Relaxed surfaces of RbBa2PO5 (I4/mcm)

Miller indices refer to the conventional cell with roughly a = 7.5 Å, c = 11.4 Å. A slab's termination, or an adsorbate's site, needn't be the most stable one. Unless it was free, the lattice is the bulk crystal's, which may come from another functional.

A (112) slab (12 Ba, 30 O, 6 P and 6 Rb atoms), relaxed in r2SCAN:
54
Lattice="7.6522 0 0 0 10.5345 0 0 0 27.3625" pbc="T T F"
Rb 1.009 5.228 8.148
Ba 5.693 0.615 8.339
O 0.146 2.579 8.464
O 6.747 9.134 9.299
O 6.701 6.655 9.416
Ba 4.092 7.523 9.462
O 1.32 7.849 9.456
O 3.78 0.26 9.63
O 3.313 5.276 9.833
P 7.479 7.899 9.867
P 7.501 2.637 9.965
O 5.965 2.554 10.176
Ba 3.231 2.763 10.322
O 0.453 3.892 10.635
O 0.512 1.436 10.696
O 7.491 7.989 11.425
Ba 1.85 9.961 11.554
Rb 5.661 5.167 11.69
Ba 1.729 5.874 11.904
Rb 5.604 10.532 11.873
O 4.07 7.935 12.115
O 3.139 1.388 13.029
O 3.193 3.855 13.05
Ba 0.418 2.523 13.294
O 5.349 2.572 13.514
O 0 0 13.681
P 3.818 2.603 13.709
O 0 5.267 13.681
P 3.834 7.932 13.653
O 2.303 7.962 13.848
Ba 7.235 8.011 14.069
O 4.459 6.68 14.312
O 4.513 9.146 14.334
O 3.582 2.6 15.247
Rb 2.048 0.002 15.489
Ba 5.924 4.66 15.459
Rb 1.991 5.367 15.673
Ba 5.802 0.573 15.809
O 0.161 2.545 15.938
O 7.199 6.643 16.727
O 7.14 9.098 16.667
Ba 4.421 7.772 17.04
O 1.687 7.981 17.186
P 0.151 7.897 17.398
P 0.173 2.635 17.495
O 4.34 5.259 17.529
O 3.872 10.275 17.732
O 6.333 2.685 17.906
Ba 3.56 3.012 17.901
O 0.951 3.879 17.947
O 0.905 1.4 18.063
O 7.507 7.955 18.898
Ba 1.959 9.92 19.023
Rb 6.643 5.306 19.214

A (100) slab (12 Ba, 30 O, 6 P and 6 Rb atoms), relaxed in r2SCAN:
54
Lattice="7.449 0 0 0 11.1017 0 0 0 26.2372" pbc="T T F"
Ba 2.299 0 8.206
Ba 5.15 5.551 8.206
O 4.824 2.12 8.518
O 2.625 3.431 8.518
O 2.625 7.671 8.518
O 4.824 8.982 8.518
P 3.725 2.775 9.369
P 3.725 8.326 9.369
O 0.41 0 9.47
Rb 0 2.775 9.467
O 7.039 5.551 9.47
Rb 0 8.326 9.467
O 3.113 1.646 10.255
O 4.336 3.905 10.255
O 4.336 7.197 10.255
O 3.113 9.456 10.255
Ba 5.401 0 10.544
Ba 2.048 5.551 10.544
Ba 1.622 0 11.871
Ba 5.827 5.551 11.871
O 6.575 1.853 12.232
O 0.874 3.698 12.232
O 0.874 7.404 12.232
O 6.575 9.248 12.232
O 3.725 0 13.119
P 0 2.775 13.119
Rb 3.725 2.775 13.119
O 3.725 5.551 13.119
P 0 8.326 13.119
Rb 3.725 8.326 13.119
O 0.874 1.853 14.006
O 6.575 3.698 14.006
O 6.575 7.404 14.006
O 0.874 9.248 14.006
Ba 5.827 0 14.366
Ba 1.622 5.551 14.366
Ba 2.048 0 15.693
Ba 5.401 5.551 15.693
O 4.336 1.646 15.982
O 3.113 3.905 15.982
O 3.113 7.197 15.982
O 4.336 9.456 15.982
O 7.039 0 16.768
Rb 0 2.775 16.77
O 0.41 5.551 16.768
Rb 0 8.326 16.77
P 3.725 2.775 16.868
P 3.725 8.326 16.868
O 2.625 2.12 17.719
O 4.824 3.431 17.719
O 4.824 7.671 17.719
O 2.625 8.982 17.719
Ba 5.15 0 18.031
Ba 2.299 5.551 18.031

A (101) slab (16 Ba, 40 O, 8 P and 8 Rb atoms), relaxed in r2SCAN with the first 30 atoms held:
72
Lattice="7.6522 0 0 -0.4009 13.0142 0 0 0 28.2712" pbc="T T F"
Ba 5.839 2.663 12.242
Ba 1.813 9.17 12.242
O 4.506 5.019 12.388
O 0.479 11.527 12.388
Rb 2.013 3.142 12.589
P 3.826 6.395 12.589
Rb 5.639 9.649 12.589
P -0.2 12.903 12.589
O 2.298 6.249 12.791
O 5.924 12.756 12.791
Ba 7.245 6.144 12.936
Ba 3.219 12.651 12.936
O 0.88 0.507 13.835
O 4.506 7.014 13.835
O 4.027 2.02 14.136
O 0 8.527 14.136
O 7.173 3.533 14.437
O 3.147 10.04 14.437
Ba 4.434 4.404 15.335
Ba 0.407 10.911 15.335
O 1.728 4.298 15.481
O 5.354 10.805 15.481
Rb 6.04 0.898 15.682
P 0.2 4.152 15.682
Rb 2.013 7.405 15.682
P 3.826 10.659 15.682
O 7.173 5.528 15.883
O 3.147 12.035 15.883
Ba 2.214 1.377 16.029
Ba 5.839 7.884 16.029
O 7.463 0.039 8.291
O 3.254 1.112 8.606
O 6.871 7.367 8.594
Ba 0.539 2.081 8.866
Rb 1.447 11.536 8.872
O 1.414 8.557 9.193
Ba 4.187 8.881 9.272
O 5.367 2.369 9.399
Rb 5.422 5.178 9.486
P -0.102 8.375 9.523
P 3.855 2.079 9.616
O 3.054 3.418 9.64
O 6.774 9.709 9.565
Ba 5.411 12.471 9.794
Ba 1.632 5.669 9.935
O 3.645 10.598 10.753
O 3.799 1.414 11.034
O -0.033 4.444 10.96
O -0.093 7.761 10.969
O 4.013 7.267 11.316
O 0.372 0.821 11.37
O 3.654 9.727 16.901
O 0.014 3.28 16.955
O 0.228 9.134 17.237
O 4.119 2.786 17.302
O 4.06 6.103 17.312
O -0.019 12.963 17.518
Ba 2.395 4.878 18.336
Ba 5.867 11.091 18.477
O 0.972 7.13 18.631
O 4.905 0.838 18.707
P 4.129 2.172 18.748
P 0.171 8.468 18.655
Rb 6.256 5.369 18.785
O 6.311 8.179 18.872
Ba 7.492 1.667 18.999
O 2.612 1.99 19.078
Ba 3.487 8.466 19.405
Rb 2.179 12.026 19.4
O 4.808 3.181 19.677
O 0.773 9.435 19.665
O 4.216 10.509 19.98

A (111) slab (20 Ba, 50 O, 10 P and 10 Rb atoms), relaxed in r2SCAN with the first 40 atoms held:
90
Lattice="10.5345 0 0 -5.2672 12.2879 0 0 0 29.2201" pbc="T T F"
O 0 5.015 12.231
O 5.267 5.015 12.231
Ba 0.591 11.159 12.231
Ba 4.676 11.159 12.231
O 2.634 8.97 12.556
O 2.634 2.753 12.709
Ba 7.901 4.762 12.765
O 1.402 0.532 13.019
O 3.866 0.532 13.019
P 2.634 1.379 13.42
P 7.901 1.379 13.42
Rb 0 7.523 13.42
Rb 5.267 7.523 13.42
O 6.669 2.225 13.822
O 9.133 2.225 13.822
O 7.901 0.004 14.132
Ba -2.634 10.284 14.076
O 2.634 6.075 14.285
Ba 0.591 3.886 14.61
Ba 4.676 3.886 14.61
O 0 10.03 14.61
O 5.267 10.03 14.61
O 2.634 1.697 14.935
O -2.634 7.768 15.088
Ba 2.634 9.777 15.144
O -1.402 5.547 15.398
O 6.669 5.547 15.398
Rb 0 0.25 15.8
Rb 5.267 0.25 15.8
P -2.634 6.394 15.8
P 2.634 6.394 15.8
O 1.402 7.24 16.201
O 3.866 7.24 16.201
Ba 7.901 3.011 16.455
O 2.634 5.019 16.511
O -2.634 11.09 16.664
O 0 2.757 16.989
O 5.267 2.757 16.989
Ba -0.591 8.901 16.989
Ba 5.859 8.901 16.989
O -1.426 4.671 8.132
O 6.526 4.516 8.255
O 7.972 2.469 8.747
P 7.881 3.999 8.755
Rb 0.052 9.69 8.812
Ba 8.365 0.029 9.1
O -2.484 8.435 9.59
Ba -0.634 6.214 10.03
Ba 5.947 6.36 9.963
O -0.282 12.012 9.983
O -5.252 12.262 9.996
O 7.921 4.454 10.288
O 2.624 9.927 10.259
Ba -2.698 11.908 10.38
Rb 5.613 2.377 10.683
O 3.848 7.698 10.741
O 1.375 7.757 10.7
Rb -0.265 2.507 10.968
P 2.632 8.597 11.045
P -2.58 8.673 11.109
O -3.821 9.494 11.512
O -1.356 9.462 11.611
Ba 2.693 5.363 11.82
O -2.633 7.262 11.762
O 7.914 1.075 11.899
O -2.646 6.697 17.322
Ba 2.575 2.409 17.4
O 7.9 0.51 17.458
O 1.356 10.599 17.609
O 3.821 10.566 17.709
P 2.58 11.387 18.111
P -2.632 11.463 18.175
Rb 5.533 5.265 18.252
O 3.892 0.015 18.52
O 1.42 0.074 18.479
Rb -0.345 5.395 18.537
Ba 2.698 8.152 18.84
O 7.88 3.318 18.932
O -2.624 10.133 18.961
Ba 5.901 1.558 19.19
O 5.252 7.798 19.224
O 0.282 8.048 19.237
Ba 9.854 1.412 19.257
O 2.484 11.625 19.63
Ba -3.097 7.743 20.12
Rb -0.052 10.37 20.409
P 7.921 3.773 20.466
O 7.829 5.303 20.473
O -1.259 3.257 20.966
O 6.693 3.101 21.088

A (112) slab (20 Ba, 50 O, 10 P and 10 Rb atoms), relaxed in r2SCAN with the first 32 atoms held:
90
Lattice="7.6522 0 0 0 10.5345 0 0 0 35.0042" pbc="T T F"
O 2.298 7.901 13.93
Ba 7.245 7.901 14.11
O 4.506 6.669 14.326
O 4.506 9.133 14.326
O 3.658 2.634 15.22
Rb 2.013 0 15.592
Ba 5.839 0.591 15.592
Ba 5.839 4.676 15.592
Rb 2.013 5.267 15.592
O 0.369 2.634 15.963
O 7.173 6.669 16.857
O 7.173 9.133 16.857
Ba 4.434 7.901 17.073
O 1.728 7.901 17.253
O 4.027 0 17.502
P 0.2 2.634 17.502
O 4.027 5.267 17.502
P 0.2 7.901 17.502
O 6.325 2.634 17.751
Ba 3.62 2.634 17.931
O 0.88 1.402 18.147
O 0.88 3.866 18.147
O 0.032 7.901 19.041
Rb 6.04 0 19.413
Rb 6.04 5.267 19.413
Ba 2.214 5.859 19.413
Ba 2.214 9.943 19.413
O 4.396 7.901 19.784
O 3.547 1.402 20.678
O 3.547 3.866 20.678
Ba 0.808 2.634 20.894
O 5.755 2.634 21.074
Rb 1.004 5.26 8.154
Ba 5.768 0.621 8.29
O 0.244 2.591 8.486
O 6.68 6.692 9.411
O 6.779 9.176 9.378
O 3.851 0.281 9.538
Ba 4.073 7.575 9.479
O 1.317 7.842 9.538
O 3.3 5.297 9.827
P 7.469 7.907 9.917
P 7.527 2.654 9.971
O 5.987 2.559 10.118
Ba 3.244 2.734 10.262
O 0.528 1.468 10.737
O 0.437 3.92 10.656
O 7.45 7.95 11.478
Rb 5.641 5.174 11.693
Ba 1.766 9.969 11.697
Rb 5.588 10.516 11.836
Ba 1.743 5.881 11.868
O 4.004 7.905 12.135
O 3.169 1.388 13.027
O 3.18 3.854 13.021
Ba 0.434 2.619 13.288
O 5.373 2.608 13.449
P 3.843 2.62 13.68
O 7.603 5.275 13.71
P 3.825 7.9 13.681
O 0.027 10.51 13.653
P 4.228 2.634 21.323
O 0.45 5.259 21.294
P 4.21 7.915 21.324
O 0.374 0.025 21.351
O 2.68 7.927 21.555
Ba 7.619 7.915 21.716
O 4.873 6.68 21.983
O 4.884 9.147 21.977
O 4.049 2.629 22.869
Ba 6.31 4.653 23.136
Rb 2.465 0.019 23.168
Ba 6.287 0.566 23.307
Rb 2.413 5.361 23.311
O 0.603 2.585 23.526
O 7.616 6.614 24.348
O 7.525 9.066 24.267
Ba 4.809 7.8 24.742
O 2.066 7.976 24.886
P 0.526 7.881 25.033
P 0.585 2.628 25.087
O 4.753 5.238 25.178
O 6.736 2.693 25.467
Ba 3.98 2.959 25.525
O 4.203 10.253 25.466
O 1.274 1.359 25.626
O 1.373 3.842 25.593
O 0.156 7.944 26.518
Ba 2.285 9.913 26.714
Rb 7.049 5.275 26.851

A (100) slab (20 Ba, 50 O, 10 P and 10 Rb atoms), relaxed in r2SCAN with the first 30 atoms held:
90
Lattice="7.449 0 0 0 11.1017 0 0 0 33.6862" pbc="T T F"
O 0.871 1.839 13.99
O 6.578 3.712 13.99
O 6.578 7.389 13.99
O 0.871 9.263 13.99
Ba 6.005 0 14.563
Ba 1.444 5.551 14.563
Ba 2.28 0 15.399
Ba 5.169 5.551 15.399
O 4.596 1.839 15.972
O 2.853 3.712 15.972
O 2.853 7.389 15.972
O 4.596 9.263 15.972
O 0 0 16.843
Rb 0 2.775 16.843
P 3.725 2.775 16.843
O 0 5.551 16.843
Rb 0 8.326 16.843
P 3.725 8.326 16.843
O 2.853 1.839 17.714
O 4.596 3.712 17.714
O 4.596 7.389 17.714
O 2.853 9.263 17.714
Ba 5.169 0 18.287
Ba 2.28 5.551 18.287
Ba 1.444 0 19.124
Ba 6.005 5.551 19.124
O 6.578 1.839 19.696
O 0.871 3.712 19.696
O 0.871 7.389 19.696
O 6.578 9.263 19.696
Ba 2.333 0 8.207
Ba 5.116 5.551 8.207
O 4.823 2.121 8.533
O 2.626 3.43 8.533
O 2.626 7.672 8.533
O 4.823 8.981 8.533
P 3.725 2.775 9.383
P 3.725 8.326 9.383
O 0.446 0 9.484
Rb 0 2.775 9.453
O 7.003 5.551 9.484
Rb 0 8.326 9.453
O 3.117 1.646 10.273
O 4.332 3.905 10.273
O 4.332 7.196 10.273
O 3.117 9.456 10.273
Ba 5.39 0 10.64
Ba 2.059 5.551 10.64
Ba 1.617 0 11.832
Ba 5.832 5.551 11.832
O 6.574 1.853 12.229
O 0.875 3.698 12.229
O 0.875 7.404 12.229
O 6.574 9.249 12.229
P 0 2.775 13.112
Rb 3.725 2.775 13.101
P 0 8.326 13.112
Rb 3.725 8.326 13.101
O 3.762 0 13.187
O 3.687 5.551 13.187
O 3.687 0 20.499
O 3.762 5.551 20.499
P 0 2.775 20.574
Rb 3.725 2.775 20.586
P 0 8.326 20.574
Rb 3.725 8.326 20.586
O 0.875 1.853 21.457
O 6.574 3.698 21.457
O 6.574 7.404 21.457
O 0.875 9.249 21.457
Ba 5.832 0 21.855
Ba 1.617 5.551 21.855
Ba 2.059 0 23.046
Ba 5.39 5.551 23.046
O 4.332 1.646 23.413
O 3.117 3.905 23.413
O 3.117 7.196 23.413
O 4.332 9.456 23.413
O 7.003 0 24.202
Rb 0 2.775 24.233
O 0.446 5.551 24.202
Rb 0 8.326 24.233
P 3.725 2.775 24.303
P 3.725 8.326 24.303
O 2.626 2.121 25.153
O 4.823 3.43 25.153
O 4.823 7.672 25.153
O 2.626 8.981 25.153
Ba 5.116 0 25.48
Ba 2.333 5.551 25.48
